Relaxed structures: Pnma PdGe(111) on P6/mmm SrPd5(10-10)

1 cell of PdGe(111) on 2 of SrPd5(10-10), with [01-1] along [1-213]; the film is strained by +4.6% and −4.1% in the plane and +0.1% along its normal. The learned potential PET-MAD placed the film on the substrate, for up to three pairs of terminations. DFT then relaxed up to 6 Å on each side of the interface, with the rest of the substrate held and the rest of the film rigid, and the same atoms of each slab alone.

The interface (20 Ge, 50 Pd and 6 Sr atoms), relaxed in r2SCAN+rVV10:
76
Lattice="4.3904 5.3874 0 -4.3904 5.3874 0 0 0 40.32" pbc="T T F"
Pd -2.196 5.386 7.156
Pd 2.195 5.386 7.156
Sr 0.002 2.695 7.301
Sr 0.002 8.082 7.301
Pd -4.39 5.387 8.708
Pd 0.001 5.387 8.708
Pd -2.193 4.037 9.482
Pd 2.197 4.037 9.482
Pd -2.195 6.734 9.484
Pd 2.196 6.734 9.484
Pd 0.001 2.694 10.297
Pd 0.001 8.081 10.297
Pd 2.194 2.692 11.814
Sr -4.388 5.389 11.821
Sr 0.003 5.389 11.821
Pd 2.194 8.079 11.814
Pd 0 2.694 13.357
Pd 0 8.081 13.357
Pd -2.195 4.04 14.134
Pd 2.195 4.04 14.134
Pd -2.195 6.734 14.134
Pd 2.195 6.734 14.134
Pd -0.005 5.394 14.758
Pd 0 10.77 14.913
Sr -0.043 2.78 16.489
Pd -2.031 5.303 16.479
Pd 2.019 5.455 16.469
Sr 0.036 7.982 16.53
Pd -0.013 0.037 17.611
Pd -0.006 5.361 18.347
Pd 2.315 3.891 18.602
Pd -2.342 6.677 18.75
Pd -2.381 3.987 18.975
Pd 2.364 6.555 19.167
Pd 0.054 3.017 19.899
Ge -0.125 10.237 19.898
Pd -0.093 7.727 20.099
Ge 0.126 5.33 20.841
Ge -2.436 7.086 21.106
Ge 2.187 8.063 21.14
Pd 2.262 4.154 21.325
Pd -0.393 1.025 21.731
Pd -2.067 4.866 22.424
Pd -0.508 7.134 22.858
Ge 1.919 3.369 23.596
Pd 2.165 5.844 23.817
Ge -4.063 5.58 23.904
Ge 1.396 8.307 23.872
Pd -0.487 2.691 24.128
Ge -0.325 5.176 24.316
Pd -2.272 6.832 25.185
Pd -0.627 9.149 25.392
Ge 1.823 5.452 26.216
Pd 2.025 7.922 26.451
Ge 0.18 2.36 26.557
Ge -3.25 5.013 26.697
Pd -0.706 4.84 26.806
Ge -0.505 7.308 27.039
Pd 1.964 3.6 27.834
Pd 3.588 5.962 28.131
Ge 1.673 7.551 28.952
Pd -2.489 4.634 29.154
Ge 0.052 4.47 29.314
Ge 1.063 1.72 29.357
Pd -0.809 6.937 29.488
Ge -0.632 9.44 29.684
Pd 1.842 5.659 30.563
Pd -0.861 2.556 30.695
Ge -2.882 4.294 31.635
Pd -2.729 6.782 31.76
Ge -0.199 6.608 31.992
Pd -0.95 9.038 32.062
Ge 0.946 3.764 32.168
Ge 3.706 6.124 32.536
Pd 1.773 7.614 32.88
Pd -1.023 4.689 33.194

The strained slab of Pnma PdGe(111) alone (20 Ge and 20 Pd atoms), relaxed in r2SCAN+rVV10:
40
Lattice="4.3904 5.3874 0 -4.3904 5.3874 0 0 0 25.6" pbc="T T F"
Ge -2.452 6.845 6.653
Ge 0.431 8.895 6.871
Pd 2.304 3.902 7.008
Ge 1.523 6.33 6.97
Ge -0.244 3.286 7.233
Pd -0.38 0.733 7.275
Pd -2.154 4.776 8.139
Pd -0.574 7.096 8.488
Ge 1.88 3.322 9.313
Pd 2.119 5.821 9.491
Ge -4.107 5.621 9.594
Ge 1.298 8.283 9.65
Pd -0.565 2.693 9.809
Ge -0.372 5.168 10.016
Pd -2.292 6.795 10.894
Pd -0.666 9.154 11.118
Ge 1.8 5.418 11.929
Pd 2.002 7.887 12.164
Ge 0.157 2.325 12.27
Ge -3.273 4.978 12.41
Pd -0.729 4.805 12.519
Ge -0.528 7.273 12.752
Pd 1.941 3.565 13.547
Pd 3.565 5.928 13.844
Ge 1.65 7.516 14.665
Pd -2.512 4.599 14.867
Ge 0.029 4.435 15.027
Ge 1.041 1.685 15.07
Pd -0.832 6.902 15.201
Ge -0.655 9.405 15.397
Pd 1.819 5.624 16.276
Pd -0.884 2.521 16.408
Ge -2.905 4.259 17.348
Pd -2.751 6.747 17.473
Ge -0.222 6.573 17.705
Pd -0.972 9.003 17.775
Ge 0.923 3.729 17.881
Ge 3.683 6.089 18.249
Pd 1.75 7.58 18.593
Pd -1.046 4.654 18.906

The interface (20 Ge, 50 Pd and 6 Sr atoms), relaxed in r2SCAN+rVV10:
76
Lattice="4.3904 5.3874 0 -4.3904 5.3874 0 0 0 40.32" pbc="T T F"
Pd -2.196 5.386 7.408
Pd 2.195 5.386 7.408
Sr 0.002 2.695 7.553
Sr 0.002 8.082 7.553
Pd -4.39 5.387 8.96
Pd 0.001 5.387 8.96
Pd -2.193 4.037 9.734
Pd 2.197 4.037 9.734
Pd -2.195 6.734 9.736
Pd 2.196 6.734 9.736
Pd 0.001 2.694 10.549
Pd 0.001 8.081 10.549
Pd 2.194 2.692 12.066
Sr -4.388 5.389 12.073
Sr 0.003 5.389 12.073
Pd 2.194 8.079 12.066
Pd 0 2.694 13.609
Pd 0 8.081 13.609
Pd -2.195 4.04 14.386
Pd 2.195 4.04 14.386
Pd -2.195 6.734 14.386
Pd 2.195 6.734 14.386
Pd -0.001 0.006 15.064
Pd 0.003 5.378 15.2
Pd 2.31 5.291 16.721
Pd -2.307 5.454 16.717
Sr -0.005 8.146 16.705
Sr 0.016 2.61 16.766
Pd -0.021 5.439 17.964
Pd 0.028 10.717 18.425
Pd -2.1 3.931 18.911
Pd 2.094 6.653 19.001
Pd 2.071 3.933 19.125
Pd -2.057 6.572 19.486
Pd 0.09 8.249 20.035
Pd -0.121 2.436 20.098
Ge -0.028 4.859 20.263
Pd 3.684 5.349 21.013
Ge 1.984 7.13 21.393
Pd -2.15 4.184 21.707
Ge -3.053 6.554 21.759
Pd 1.624 3.591 21.905
Pd -0.469 6.423 22.159
Ge -0.229 8.897 22.428
Pd -0.466 2.384 23.328
Pd 2.153 5.687 23.431
Ge -2.421 4.007 24.154
Pd -2.367 6.535 24.4
Ge 1.205 3.66 24.6
Ge 0.129 6.383 24.611
Pd -0.661 8.854 24.863
Ge -0.376 0.566 25.043
Pd 2.037 7.539 25.796
Pd -0.725 4.499 26.104
Ge -2.648 6.178 26.904
Pd 1.944 3.26 27.139
Ge 0.1 8.472 27.244
Ge 1.06 5.738 27.384
Pd 3.605 5.565 27.493
Ge -0.586 2.646 27.726
Pd -2.502 4.302 28.507
Pd -0.88 6.649 28.76
Ge 1.608 2.877 29.643
Pd 1.825 5.348 29.815
Ge -0.052 10.533 30.026
Ge 0.953 7.82 30.062
Pd -0.893 2.242 30.152
Ge -0.647 4.737 30.346
Pd -2.588 6.344 31.159
Pd -0.996 8.658 31.522
Ge 1.467 4.759 32.374
Pd 1.629 7.279 32.369
Pd -1.091 4.155 32.641
Ge -0.262 1.753 32.698
Ge -3.597 4.527 32.822
Ge -0.704 6.589 32.967

The strained slab of Pnma PdGe(111) alone (20 Ge and 20 Pd atoms), relaxed in r2SCAN+rVV10:
40
Lattice="4.3904 5.3874 0 -4.3904 5.3874 0 0 0 25.6" pbc="T T F"
Pd 2.32 3.398 6.73
Pd 3.876 5.816 7.006
Ge 1.937 7.33 7.323
Ge 0.308 4.287 7.692
Pd -2.169 4.422 7.835
Ge -2.922 6.851 7.859
Pd -0.415 6.66 8.12
Ge -0.206 9.147 8.242
Pd 2.088 5.489 9.146
Pd -0.595 2.385 9.305
Ge -2.504 4 10.207
Pd -2.343 6.498 10.376
Ge 0.19 6.34 10.529
Ge 1.202 3.575 10.57
Pd -0.65 8.805 10.72
Ge 3.941 5.893 10.935
Pd 2.028 7.51 11.795
Pd -0.73 4.463 12.043
Ge -2.654 6.142 12.842
Pd 1.938 3.224 13.078
Ge 0.094 8.437 13.183
Ge 1.054 5.702 13.323
Pd 3.599 5.529 13.432
Ge -0.591 2.61 13.665
Pd -2.507 4.266 14.446
Pd -0.885 6.614 14.699
Ge 1.602 2.841 15.582
Pd 1.819 5.312 15.754
Ge 0.948 7.785 16.001
Ge -0.058 10.497 15.964
Pd -0.899 2.206 16.091
Ge -0.653 4.702 16.285
Pd -2.594 6.308 17.097
Pd -1.002 8.623 17.461
Ge 1.461 4.723 18.312
Pd 1.623 7.243 18.307
Ge -0.268 1.717 18.637
Pd -1.096 4.12 18.58
Ge -3.603 4.491 18.76
Ge -0.71 6.553 18.906

The interface (20 Ge, 50 Pd and 6 Sr atoms), relaxed in r2SCAN+rVV10:
76
Lattice="4.3904 5.3874 0 -4.3904 5.3874 0 0 0 40.32" pbc="T T F"
Pd -2.196 5.386 7.301
Pd 2.195 5.386 7.301
Sr 0.002 2.695 7.446
Sr 0.002 8.082 7.446
Pd -4.39 5.387 8.853
Pd 0.001 5.387 8.853
Pd -2.193 4.037 9.626
Pd 2.197 4.037 9.626
Pd -2.195 6.734 9.628
Pd 2.196 6.734 9.628
Pd 0.001 2.694 10.442
Pd 0.001 8.081 10.442
Pd 2.194 2.692 11.959
Sr -4.388 5.389 11.965
Sr 0.003 5.389 11.965
Pd 2.194 8.079 11.959
Pd 0 2.694 13.501
Pd 0 8.081 13.501
Pd -2.195 4.04 14.279
Pd 2.195 4.04 14.279
Pd -2.195 6.734 14.279
Pd 2.195 6.734 14.279
Pd -0.003 10.759 15.034
Pd 0.001 5.399 15.093
Sr 0.025 2.666 16.571
Pd -2.245 5.266 16.596
Pd 2.249 5.504 16.615
Sr 0.051 8.102 16.674
Pd 0.017 5.313 18.002
Pd -0.019 0.078 18.276
Pd -2.128 6.747 18.748
Pd 2.217 3.989 18.773
Pd -2.217 3.988 19.042
Pd 2.141 6.636 19.296
Pd 0.082 2.748 19.815
Pd -0.106 8.152 20.074
Ge -3.891 4.972 20.605
Pd -0.489 5.502 20.618
Ge -2.283 7.295 21.11
Pd 2.153 4.348 21.491
Ge 1.341 6.837 21.607
Pd -0.63 1.235 22.008
Ge -0.383 3.688 22.085
Pd -2.39 5.391 22.799
Pd -0.622 7.645 23.081
Ge 1.831 3.911 23.879
Pd 1.927 6.412 24.165
Ge 0.115 0.807 24.307
Ge 1.108 8.913 24.307
Pd -0.749 3.301 24.511
Ge -0.568 5.79 24.688
Pd -2.46 7.429 25.517
Pd 3.54 4.389 25.808
Ge 1.62 6.048 26.594
Pd 1.822 8.518 26.829
Ge -0.023 2.956 26.935
Ge -3.453 5.609 27.074
Pd -0.908 5.436 27.183
Ge -0.708 7.904 27.416
Pd 1.761 4.196 28.212
Pd 3.411 6.526 28.458
Ge 1.461 8.131 29.307
Pd -2.708 5.217 29.498
Ge -0.187 5.057 29.683
Ge 0.854 2.302 29.751
Pd -1.021 7.51 29.904
Ge 3.582 4.618 30.063
Pd 1.703 6.201 30.794
Pd -1.088 3.161 31.078
Ge -3.154 4.87 32.001
Pd 1.37 1.938 32.18
Pd 3.147 4.14 32.395
Ge 0.605 4.507 32.468
Ge -0.592 6.911 32.545
Ge 3.376 6.629 32.831
Pd 1.396 8.115 33.07

The strained slab of Pnma PdGe(111) alone (20 Ge and 20 Pd atoms), relaxed in r2SCAN+rVV10:
40
Lattice="4.3904 5.3874 0 -4.3904 5.3874 0 0 0 25.6" pbc="T T F"
Pd -0.447 5.828 6.676
Ge -2.457 7.302 6.928
Ge 1.559 6.972 7.312
Ge 0.323 9.416 7.334
Pd 2.185 4.403 7.422
Pd -0.403 1.199 7.65
Ge -0.317 3.685 7.754
Pd -2.331 5.347 8.681
Pd -0.754 7.701 8.965
Ge 1.764 3.911 9.754
Pd 1.991 6.408 9.91
Ge 0.129 0.838 10.063
Ge 1.141 8.845 10.122
Pd -0.723 3.315 10.295
Ge -0.503 5.786 10.492
Pd -2.451 7.399 11.356
Pd -0.81 9.752 11.583
Ge 1.648 6.016 12.391
Pd 1.85 8.486 12.626
Ge 0.006 2.924 12.732
Ge -3.425 5.577 12.872
Pd -0.88 5.404 12.98
Ge -0.68 7.872 13.213
Pd 1.789 4.164 14.009
Pd 3.439 6.494 14.255
Ge 1.49 8.099 15.104
Pd -2.68 5.185 15.295
Ge 0.882 2.27 15.548
Ge -0.159 5.025 15.48
Pd -0.993 7.478 15.701
Ge 3.61 4.586 15.86
Pd 1.732 6.169 16.591
Pd -1.059 3.129 16.875
Ge -3.125 4.838 17.798
Pd 1.398 1.906 17.977
Pd 3.175 4.108 18.192
Ge 0.633 4.475 18.265
Ge -0.564 6.879 18.342
Ge -0.986 1.21 18.629
Pd 1.425 8.083 18.867
